Relaxed surfaces of PbO2 (Pbcn)

Miller indices refer to the conventional cell with roughly a = 5.0 Å, b = 6.0 Å, c = 5.5 Å. A slab's termination, or an adsorbate's site, needn't be the most stable one. Unless it was free, the lattice is the bulk crystal's, which may come from another functional.

A (032) slab (56 O and 28 Pb atoms), relaxed in r2SCAN:
84
Lattice="5.0432 0 0 0 20.2935 0 0 0 25.3216" pbc="T T F"
Pb 1.845 4.666 7.244
O 2.148 19.313 7.192
Pb 2.631 8.906 7.285
O 0.752 13.312 7.34
O 3.867 2.628 7.404
O 1.448 16.65 7.533
O 1.518 0.122 7.569
O 3.974 3.943 7.899
O 4.008 7.426 7.889
Pb 0.209 15.192 8.234
O 1.351 3.009 8.617
O 3.687 10.374 8.649
Pb 4.89 12.012 8.691
Pb 2.749 1.404 8.933
Pb 2.509 17.926 8.938
O 3.698 13.767 8.965
O 1.153 5.685 9.085
O 1.442 8.969 9.182
O 3.992 16.519 9.492
O 3.754 19.769 9.532
Pb 0.002 7.384 9.692
Pb 0.061 4.007 9.993
O 1.492 11.924 9.976
O 1.166 15.107 10.172
O 3.842 2.392 10.518
O 3.867 5.678 10.57
O 1.182 18.096 10.616
Pb 2.54 10.098 10.665
O 1.475 1.045 10.813
Pb 2.59 13.654 10.773
O 3.947 8.594 11.14
O 3.875 11.865 11.173
Pb 0.014 19.827 11.253
Pb 0.019 16.392 11.505
O 1.198 7.239 11.636
O 1.379 3.98 11.69
O 3.751 14.818 12.138
O 3.906 18.09 12.142
Pb 2.543 2.247 12.311
Pb 2.574 5.716 12.261
O 1.226 10.161 12.321
O 1.438 13.411 12.582
O 3.959 0.699 12.74
O 3.748 3.949 13.001
Pb 0.021 11.864 13.011
Pb 0.053 8.395 13.061
O 1.384 16.314 13.179
O 1.23 19.586 13.184
O 3.9 10.13 13.631
O 3.72 6.871 13.686
Pb 2.54 18.012 13.816
O 1.353 2.246 14.148
Pb 2.536 14.577 14.069
O 1.425 5.517 14.182
Pb 0.068 0.457 14.549
O 3.997 13.066 14.509
Pb 0.019 4.013 14.657
O 3.704 16.307 14.706
O 1.346 8.433 14.751
O 1.32 11.719 14.804
O 3.688 19.297 15.15
O 4.014 2.186 15.346
Pb 2.582 10.103 15.328
Pb 2.523 6.727 15.629
O 1.233 14.635 15.79
O 1.471 17.885 15.83
O 3.963 5.142 16.139
O 3.674 8.426 16.237
O 1.176 0.344 16.357
Pb 0.228 12.707 16.388
Pb 5.03 16.478 16.383
Pb 2.369 2.098 16.631
O 1.166 3.736 16.672
O 3.872 11.102 16.704
Pb 2.73 19.211 17.087
O 1.487 6.685 17.433
O 1.452 10.168 17.423
O 4.039 13.988 17.753
O 3.97 17.754 17.789
O 1.345 11.482 17.918
O 3.274 0.799 17.982
Pb 0.11 5.204 18.037
Pb 4.367 9.444 18.078
O 4.67 15.091 18.129
